Relaxed structures: Ti2Mo5

Films of Ti2Mo5 with (0001) faces were cut to different thicknesses. Each has the bulk's composition, and bare surfaces. Indices refer to the conventional cell of the ordered crystal (R-3m). On the cubic axes of the simpler crystal in which Ti and Mo aren't told apart, (0001) is of the type {111}. The in-plane lattice was held at the bulk's, and all atoms relaxed.

The (0001) surface of Ti2Mo5 (R-3m), 6.4 Å film, relaxed in r2SCAN:
7
Lattice="4.4373 0 0 -2.2187 3.8428 0 0 0 18.5682" pbc="T T F"
Mo 0 2.562 6.833
Ti 2.219 1.281 7.53
Mo 0 0 8.293
Mo 0 2.562 9.284
Mo 2.219 1.281 10.275
Ti 0 0 11.038
Mo 0 2.562 11.735

The (0001) surface of Ti2Mo5 (R-3m), 6.4 Å film, relaxed in PBEsol:
7
Lattice="4.404 0 0 -2.202 3.814 0 0 0 18.5682" pbc="T T F"
Mo 0 2.543 6.846
Ti 2.202 1.271 7.53
Mo 0 0 8.307
Mo 0 2.543 9.284
Mo 2.202 1.271 10.261
Ti 0 0 11.039
Mo 0 2.543 11.722

The (0001) surface of Ti2Mo5 (R-3m), 12.7 Å film, relaxed in r2SCAN:
14
Lattice="4.4373 0 0 -2.2187 3.8428 0 0 0 24.9302" pbc="T T F"
Mo 0 2.562 6.886
Ti 2.219 1.281 7.521
Mo 0 0 8.197
Mo 0 2.562 9.305
Mo 2.219 1.281 10.188
Ti 0 0 11.044
Mo 0 2.562 12.095
Mo 2.219 1.281 12.835
Ti 0 0 13.886
Mo 0 2.562 14.742
Mo 2.219 1.281 15.626
Mo 0 0 16.733
Ti 0 2.562 17.409
Mo 2.219 1.281 18.045

The (0001) surface of Ti2Mo5 (R-3m), 12.7 Å film, relaxed in PBEsol:
14
Lattice="4.404 0 0 -2.202 3.814 0 0 0 24.9302" pbc="T T F"
Mo 0 2.543 6.918
Ti 2.202 1.271 7.547
Mo 0 0 8.244
Mo 0 2.543 9.33
Mo 2.202 1.271 10.204
Ti 0 0 11.06
Mo 0 2.543 12.085
Mo 2.202 1.271 12.845
Ti 0 0 13.87
Mo 0 2.543 14.727
Mo 2.202 1.271 15.6
Mo 0 0 16.687
Ti 0 2.543 17.384
Mo 2.202 1.271 18.013

The (0001) surface of Ti2Mo5 (R-3m), 19.1 Å film, relaxed in r2SCAN:
21
Lattice="4.4373 0 0 -2.2187 3.8428 0 0 0 31.2922" pbc="T T F"
Mo 0 2.562 6.851
Ti 2.219 1.281 7.483
Mo 0 0 8.167
Mo 0 2.562 9.271
Mo 2.219 1.281 10.146
Ti 0 0 11.009
Mo 0 2.562 12.061
Mo 2.219 1.281 12.823
Ti 0 0 13.861
Mo 0 2.562 14.704
Mo 2.219 1.281 15.646
Mo 0 0 16.588
Ti 0 2.562 17.432
Mo 2.219 1.281 18.469
Mo 0 0 19.231
Ti 0 2.562 20.283
Mo 2.219 1.281 21.146
Mo 0 0 22.021
Mo 0 2.562 23.125
Ti 2.219 1.281 23.809
Mo 0 0 24.441

The (0001) surface of Ti2Mo5 (R-3m), 19.1 Å film, relaxed in PBEsol:
21
Lattice="4.404 0 0 -2.202 3.814 0 0 0 31.2922" pbc="T T F"
Mo 0 2.543 6.914
Ti 2.202 1.271 7.54
Mo 0 0 8.246
Mo 0 2.543 9.326
Mo 2.202 1.271 10.195
Ti 0 0 11.052
Mo 0 2.543 12.081
Mo 2.202 1.271 12.863
Ti 0 0 13.868
Mo 0 2.543 14.715
Mo 2.202 1.271 15.646
Mo 0 0 16.577
Ti 0 2.543 17.425
Mo 2.202 1.271 18.429
Mo 0 0 19.212
Ti 0 2.543 20.24
Mo 2.202 1.271 21.097
Mo 0 0 21.966
Mo 0 2.543 23.046
Ti 2.202 1.271 23.752
Mo 0 0 24.378
